Relaxed structures from a DFT study of the aqueous equilibrium [NbOF2(OH)(H2O)2] ⇌ [NbOF2(OH)2(H2O)]⁻ + H⁺

They can include metastable forms and fragments. Learned potentials proposed many of the starting structures.

A dissolved species (2 F, 5 H, 1 Nb and 4 O atoms, singlet), relaxed in B3LYP-D4 in a continuum of water:
12
pbc="F F F"
Nb -0.334 0.647 -0.637
F 0.009 1.661 0.982
F -0.068 -0.978 -1.665
O -0.508 -1.063 1.074
O 1.869 0.222 -0.28
O -2.254 0.651 -0.581
O -0.065 1.851 -1.847
H -0.197 -1.96 0.872
H -0.177 -0.866 1.965
H 2.203 -0.663 -0.502
H 2.241 0.445 0.59
H -2.719 0.054 0.03

A dissolved species (2 F, 3 H, 1 Nb and 3 O atoms, singlet), relaxed in B3LYP-D4 in a continuum of water:
9
pbc="F F F"
Nb 0.321 -0.7 -0.198
F -1.256 -1.69 0.346
F 1.424 -2.233 0.155
O -1.22 0.907 0.033
O 0.418 -0.555 -1.907
O 1.452 0.6 0.636
H -2.125 0.682 0.309
H -0.977 1.731 0.489
H 1.964 1.259 0.137

A dissolved species (2 F, 5 H, 1 Nb and 4 O atoms, singlet), relaxed in B3LYP-D4 in a continuum of water:
12
pbc="F F F"
Nb 0.647 -0.285 -0.695
F 1.047 -2.137 -1.024
F 1.96 -0.137 0.75
O 1.464 0.475 -2.012
O -0.532 -1.186 1.222
O -1.203 -0.252 -1.274
O 0.086 1.668 0.274
H -0.182 -1.009 2.11
H -1.489 -1.031 1.281
H -1.433 0.148 -2.128
H -0.862 1.862 0.366
H 0.497 1.883 1.129

A dissolved species (2 F, 5 H, 1 Nb and 4 O atoms, singlet), relaxed in B3LYP-D4 in a continuum of water:
12
pbc="F F F"
Nb 0.266 0.956 0.022
F 1.865 1.594 -0.836
F 1.212 0.44 1.658
O -0.481 2.441 0.483
O 1.194 -1.213 -0.538
O -0.765 0.437 -1.534
O -1.25 -0.319 1.098
H 0.688 -1.778 -1.144
H -0.944 -0.817 1.875
H 1.494 -1.796 0.178
H -1.508 0.993 -1.82
H -1.771 -0.937 0.558

A dissolved species (2 F, 3 H, 1 Nb and 3 O atoms, singlet), relaxed in B3LYP-D4 in a continuum of water:
9
pbc="F F F"
Nb 0.334 -0.689 -0.164
F -1.169 -1.662 0.574
F 1.453 -2.233 0.082
O -1.127 1.006 0.035
O 0.267 -0.553 -1.876
O 1.534 0.576 0.622
H -2.024 0.875 -0.319
H -1.237 1.392 0.921
H 1.969 1.288 0.123

A dissolved species (2 F, 3 H, 1 Nb and 3 O atoms, singlet), relaxed in B3LYP-D4 in a continuum of water:
9
pbc="F F F"
Nb 0.3 -0.719 -0.197
F -1.206 -1.773 0.412
F 1.438 -2.257 -0.017
O -1.337 0.814 -0.004
O 0.366 -0.419 -1.889
O 1.407 0.498 0.772
H -1.744 0.917 0.874
H -1.121 1.713 -0.306
H 1.896 1.227 0.355

A dissolved species with 12 outer waters (2 F, 29 H, 1 Nb and 16 O atoms, singlet), relaxed in B3LYP-D4 in a continuum of water:
48
pbc="F F F"
Nb -0.922 0.763 -1.821
F -0.932 2.306 -0.607
F -0.286 -0.962 -2.588
O -0.592 -0.334 0.164
O 1.274 0.979 -1.528
O -2.72 0.222 -1.599
O -1.005 1.65 -3.323
H -0.858 -1.277 0.305
H 0.095 -0.093 0.838
H 1.735 0.116 -1.391
H 1.622 1.595 -0.82
H -3.064 -0.291 -0.805
O -3.627 -1.118 0.532
H -3.5 -0.48 1.277
H -2.949 -1.804 0.675
O 1.156 0.487 2.027
H 1.786 1.063 1.545
H 1.665 -0.271 2.406
O 2.34 -1.776 2.981
H 2.084 -2.376 2.238
H 3.309 -1.781 2.988
O 0.831 4.343 1.703
H 0.137 3.719 2.018
H 1.242 4.696 2.506
O -1.002 2.254 2.136
H -0.29 1.597 2.301
H -1.068 2.264 1.159
O -3.307 0.73 2.549
H -2.486 1.271 2.454
H -3.236 0.32 3.425
O 1.45 -3.262 0.846
H 1.836 -4.143 0.728
H 1.732 -2.74 0.055
O 0.245 3.106 -5.308
H -0.192 2.577 -4.601
H 1.155 2.775 -5.331
O 2.074 -1.656 -1.323
H 2.845 -1.938 -1.84
H 1.307 -1.774 -1.917
O -1.705 -3.298 -2.215
H -1.2 -2.502 -2.476
H -1.249 -4.037 -2.646
O 2.315 2.451 0.427
H 3.228 2.743 0.287
H 1.84 3.21 0.858
O -1.302 -2.939 0.485
H -1.437 -3.186 -0.461
H -0.374 -3.198 0.686

A dissolved species with 12 outer waters (2 F, 29 H, 1 Nb and 16 O atoms, singlet), relaxed in B3LYP-D4 in a continuum of water:
48
pbc="F F F"
Nb -1.036 -0.723 -0.68
F -1.484 0.712 0.544
F -0.145 -2.359 -1.222
O -0.924 -1.952 1.35
O 1.004 -0.249 0.099
O -2.817 -1.32 -0.843
O -0.784 0.211 -2.161
H -0.043 -2.385 1.399
H -0.947 -1.352 2.14
H 1.453 -1.05 0.485
H 1.014 0.434 0.829
H -3.403 -1.609 -0.077
O -0.002 3.648 0.781
H -0.028 3.395 -0.173
H 0.589 4.433 0.83
O 1.771 -0.017 -3.273
H 2.341 0.448 -2.642
H 0.865 0.079 -2.902
O -3.623 -0.006 3.02
H -2.654 -0.009 3.202
H -4.044 -0.074 3.89
O -4.354 -1.924 1.224
H -4.131 -2.791 1.594
H -4.088 -1.268 1.92
O 1.648 5.898 0.936
H 1.75 6.211 1.849
H 2.554 5.713 0.642
O -0.876 -0.133 3.371
H -0.517 -0.38 4.237
H -0.245 0.526 2.989
O 2.78 -4.021 -0.884
H 2.705 -3.509 -1.731
H 3.72 -4.241 -0.802
O -0.117 2.911 -1.895
H 0.743 3.003 -2.333
H -0.351 1.962 -2.004
O 2.465 -2.683 -3.247
H 3.227 -2.749 -3.842
H 2.228 -1.721 -3.238
O 1.806 -2.57 1.169
H 2.201 -3.132 0.448
H 2.428 -2.602 1.911
O 0.912 1.524 2.094
H 0.589 2.361 1.647
H 1.75 1.751 2.523
O -2.325 0.356 -4.464
H -1.834 0.939 -5.061
H -1.77 0.313 -3.653

A dissolved species with 12 outer waters (2 F, 31 H, 1 Nb and 17 O atoms, singlet), relaxed in B3LYP-D4 in a continuum of water:
51
pbc="F F F"
Nb 0.557 -0.91 -1.855
F 1.656 0.6 -1.217
F 0.549 -2.928 -1.797
O 0.121 -0.996 0.468
O 2.576 -1.671 -1.213
O -1.407 -1.405 -2.094
O 1.002 -0.702 -3.526
H 0.274 -1.883 0.86
H 0.579 -0.314 1.032
H 2.588 -2.638 -1.131
H 2.902 -1.302 -0.328
H -1.476 -2.339 -2.345
O -0.706 0.898 -1.679
H -0.417 1.586 -0.997
H -1.657 0.743 -1.568
O -2.438 3.564 0.775
H -2.957 2.793 0.43
H -2.822 4.341 0.342
O 0.042 2.742 0.022
H 0.51 3.304 -0.643
H -0.803 3.19 0.276
O 1.486 2.081 -4.145
H 1.321 1.134 -3.951
H 0.825 2.312 -4.816
O 3.363 -0.812 1.145
H 2.744 -0.086 1.377
H 3.06 -1.577 1.692
O 1.315 1.011 1.766
H 0.926 1.717 1.198
H 1.02 1.192 2.689
O -2.442 -3.732 1.15
H -2.772 -3.8 2.059
H -2.628 -2.802 0.877
O 1.458 3.893 -2.016
H 1.171 4.735 -2.399
H 1.431 3.248 -2.763
O 2.421 -3.026 2.5
H 2.067 -2.809 3.376
H 1.639 -3.312 1.974
O -3.841 1.382 -0.137
H -3.987 1.419 -1.095
H -3.43 0.495 0.023
O -2.667 -1.087 0.263
H -2.36 -1.261 -0.668
H -1.806 -0.871 0.677
O 0.298 -3.754 0.864
H -0.677 -3.819 1.018
H 0.402 -3.685 -0.105
O 0.517 1.404 4.382
H 0.913 2.191 4.789
H -0.439 1.546 4.463

A dissolved species with 12 outer waters (2 F, 31 H, 1 Nb and 17 O atoms, singlet), relaxed in B3LYP-D4 in a continuum of water:
51
pbc="F F F"
Nb -0.842 0.715 0.067
F 0.754 1.596 0.817
F -1.333 -1.001 -0.73
O -0.656 -0.374 2.138
O 1.044 -0.536 -0.325
O -2.781 0.63 0.52
O -0.826 1.608 -1.448
H -0.681 -1.361 2.08
H 0.093 -0.093 2.712
H 0.874 -1.5 -0.485
H 1.716 -0.476 0.413
H -3.129 -0.285 0.461
O -1.449 2.586 1.231
H -0.766 2.938 1.865
H -2.28 2.455 1.714
O 0.581 3.489 2.774
H 1.157 3.798 2.026
H 0.495 4.241 3.378
O 1.472 3.163 -1.824
H 0.59 2.746 -1.702
H 2.026 2.393 -2.067
O 1.33 0.911 3.553
H 1.497 0.892 4.507
H 1.103 1.845 3.329
O -0.125 -0.031 -3.655
H 0.835 0.066 -3.484
H -0.517 0.548 -2.965
O -3.452 -2.783 -2.128
H -3.77 -3.664 -2.376
H -2.531 -2.736 -2.479
O 2.408 0.553 -2.491
H 3.283 0.152 -2.598
H 2.013 0.124 -1.696
O -3.637 -2.174 0.612
H -3.572 -2.395 -0.344
H -2.777 -2.468 0.976
O 0.489 -3.163 -0.778
H 0.019 -3.061 -1.645
H 1.205 -3.798 -0.928
O -0.834 -2.623 -3.108
H -0.65 -3.127 -3.914
H -0.582 -1.683 -3.315
O -1.02 -2.989 1.542
H -0.486 -3.147 0.727
H -0.866 -3.755 2.114
O 2.862 -0.376 1.645
H 2.389 0.086 2.378
H 3.106 -1.242 2.006
O 2.134 4.256 0.65
H 2.199 5.206 0.471
H 1.89 3.846 -0.218

A dissolved species (2 F, 4 H, 1 Nb and 4 O atoms, charge -1, singlet), relaxed in B3LYP-D4 in a continuum of water:
11
pbc="F F F"
Nb 0.013 0.829 -0.271
F 1.46 1.29 1.023
F 1.56 0.676 -1.516
O -1.175 0.53 1.286
O -0.982 -0.408 -1.461
O -0.602 2.387 -0.745
O 0.881 -1.409 0.369
H -1.054 -0.265 1.826
H -1.615 -0.021 -2.084
H 0.24 -2.136 0.32
H 1.273 -1.475 1.254

A dissolved species (2 F, 2 H, 1 Nb and 3 O atoms, charge -1, singlet), relaxed in B3LYP-D4 in a continuum of water:
8
pbc="F F F"
Nb 0.288 0.283 0.143
F 0.54 1.333 -1.515
F -0.441 1.991 0.8
O 1.911 0.126 0.751
O -0.752 -0.658 1.502
O -0.045 -1.223 -1.103
H -1.718 -0.731 1.453
H 0.217 -1.121 -2.03

A dissolved species (2 F, 4 H, 1 Nb and 4 O atoms, charge -1, singlet), relaxed in B3LYP-D4 in a continuum of water:
11
pbc="F F F"
Nb 0.453 -0.275 0.562
F -0.459 0.727 2.03
F -0.807 -1.724 1.072
O 0.728 -1.084 -1.215
O 0.972 1.515 -0.133
O 1.881 -0.795 1.414
O -1.676 0.356 -0.575
H 1.538 -1.591 -1.378
H 1.108 2.248 0.485
H -2.169 -0.379 -0.972
H -1.569 1.003 -1.291

A dissolved species (2 F, 2 H, 1 Nb and 3 O atoms, charge -1, singlet), relaxed in B3LYP-D4 in a continuum of water:
8
pbc="F F F"
Nb 0.344 0.293 -0.284
F 2.069 -0.471 -0.859
F 1.501 1.446 0.819
O -0.268 -1.582 -0.503
O -1.112 0.636 0.98
O -0.196 1.218 -1.655
H -1.209 -1.762 -0.356
H -1.129 0.224 1.858

A dissolved species (2 F, 4 H, 1 Nb and 4 O atoms, charge -1, singlet), relaxed in B3LYP-D4 in a continuum of water:
11
pbc="F F F"
Nb -0.474 -0.561 0.639
F -1.989 0.261 -0.336
F 1.409 -0.904 1.149
O -0.19 -1.736 -0.936
O -1.314 -1.656 1.705
O 0.738 1.048 -0.867
O -0.408 1.071 1.766
H 0.274 -1.402 -1.718
H 1.642 0.785 -1.103
H 0.3 1.223 -1.715
H 0.011 1.871 1.416

A dissolved species (2 F, 2 H, 1 Nb and 3 O atoms, charge -1, singlet), relaxed in B3LYP-D4 in a continuum of water:
8
pbc="F F F"
Nb -0.349 -0.049 -0.033
F -0.306 -1.784 -0.953
F 0.333 1.537 0.921
O 0.605 -1.057 1.389
O -2.05 0.108 0.308
O -0.001 0.861 -1.727
H 0.872 -0.567 2.182
H 0.896 0.951 -2.087

A dissolved species (2 F, 4 H, 1 Nb and 4 O atoms, charge -1, singlet), relaxed in B3LYP-D4 in a continuum of water:
11
pbc="F F F"
Nb 0.09 0.036 0.385
F -0.817 0.413 2.099
F 1.672 -0.068 1.564
O -0.576 -1.799 0.599
O 1.153 -0.659 -1.115
O 0.708 1.85 -0.045
O -1.554 0.5 -0.59
H -0.524 -2.525 -0.039
H 1.253 -1.606 -1.286
H 0.355 2.45 -0.718
H -1.759 1.408 -0.855

A dissolved species (2 F, 2 H, 1 Nb and 3 O atoms, charge -1, singlet), relaxed in B3LYP-D4 in a continuum of water:
8
pbc="F F F"
Nb 0.011 0.21 0.016
F 0.945 -1.063 1.201
F -1.298 0.99 -1.228
O 1.037 -0.489 -1.494
O 0.671 1.681 0.667
O -1.623 -0.433 0.953
H -1.492 -0.937 1.771
H 1.749 0.041 -1.887

A dissolved species (2 F, 2 H, 1 Nb and 3 O atoms, charge -1, singlet), relaxed in B3LYP-D4 in a continuum of water:
8
pbc="F F F"
Nb 0.153 -0.236 0.175
F 1.332 -1.403 -0.912
F -0.359 -1.971 0.968
O 0.244 0.96 -1.404
O 1.192 0.472 1.372
O -1.654 0.427 0.513
H 0.964 0.852 -2.044
H -1.873 0.899 1.332

A dissolved species (2 F, 1 Nb and 2 O atoms, charge -1, singlet), relaxed in B3LYP-D4 in a continuum of water:
5
pbc="F F F"
Nb -0.002 -0.004 0.003
F -1.616 -0.929 -0.547
F 1.002 -0.869 1.419
O 1.051 0.178 -1.4
O -0.434 1.624 0.525

A dissolved species with 12 outer waters (2 F, 28 H, 1 Nb and 16 O atoms, charge -1, singlet), relaxed in B3LYP-D4 in a continuum of water:
47
pbc="F F F"
Nb 1.25 -0.325 1.483
F 0.497 0.869 2.926
F 0.13 -1.73 2.349
O 1.412 -1.325 -0.178
O 1.732 1.408 0.569
O 2.78 -0.731 2.231
O -0.907 0.187 0.648
H 2.24 -1.84 -0.375
H 1.4 2.232 0.979
H -1.304 -0.311 -0.107
H -1.069 1.13 0.432
O -2.424 -3.468 -0.527
H -2.498 -3.126 0.404
H -3.277 -3.888 -0.713
O -1.556 2.775 -0.317
H -0.89 2.623 -1.024
H -2.376 2.313 -0.603
O -2.059 -0.973 -1.578
H -1.212 -0.926 -2.089
H -2.198 -1.915 -1.314
O -2.523 -2.371 1.96
H -3.043 -1.541 1.846
H -1.601 -2.084 2.118
O 0.067 3.387 1.922
H 0.069 2.561 2.448
H -0.597 3.224 1.22
O 5.083 -0.689 0.657
H 4.856 0.113 0.128
H 4.37 -0.711 1.334
O 4.137 1.555 -0.688
H 3.945 1.364 -1.619
H 3.252 1.54 -0.24
O 0.433 -0.641 -2.637
H 0.817 -0.947 -1.779
H 0.499 0.336 -2.561
O -3.679 1.066 -0.871
H -3.161 0.315 -1.256
H -4.424 1.217 -1.473
O 0.639 2.036 -1.867
H 1.1 1.794 -1.023
H 1.216 2.68 -2.303
O 3.731 -2.629 -0.717
H 3.928 -2.584 -1.665
H 4.333 -1.963 -0.294
O -4.078 -0.077 1.643
H -5.019 -0.272 1.764
H -4.017 0.343 0.753

A dissolved species with 12 outer waters (2 F, 28 H, 1 Nb and 16 O atoms, charge -1, singlet), relaxed in B3LYP-D4 in a continuum of water:
47
pbc="F F F"
Nb -1.044 -0.057 0.661
F -1.967 1.152 1.994
F -2.236 -1.423 1.447
O -0.645 -1.226 -0.865
O -0.492 1.597 -0.274
O 0.405 -0.356 1.636
O -3.042 0.321 -0.507
H 0.261 -1.65 -0.913
H 0.029 2.267 0.24
H -3.604 -0.449 -0.789
H -2.922 0.899 -1.297
O -0.352 2.722 3.521
H 0.186 1.993 3.907
H -1.035 2.238 3.009
O 2.777 0.953 1.185
H 3.379 0.784 1.926
H 1.962 0.433 1.385
O -0.669 -0.195 -3.475
H 0.133 0.35 -3.302
H -0.789 -0.648 -2.61
O -2.247 -3.259 -1.695
H -2.034 -3.414 -2.628
H -1.642 -2.525 -1.413
O 1.806 -2.73 1.784
H 2.662 -2.556 2.203
H 1.317 -1.877 1.843
O 1.324 1.445 -2.43
H 0.719 1.504 -1.656
H 2.085 0.918 -2.103
O -4.512 -1.834 -1.223
H -5.011 -1.687 -2.04
H -3.759 -2.427 -1.48
O 1.114 3.25 1.215
H 0.643 3.147 2.078
H 1.823 2.573 1.246
O 1.006 0.371 4.251
H 0.826 0.038 3.343
H 1.971 0.455 4.296
O 3.337 -0.103 -1.26
H 4.275 -0.084 -1.502
H 3.277 0.289 -0.352
O 1.775 -2.378 -0.982
H 1.889 -2.607 -0.032
H 2.395 -1.627 -1.129
O -2.141 2.011 -2.475
H -1.501 2.115 -1.735
H -1.733 1.288 -3.003
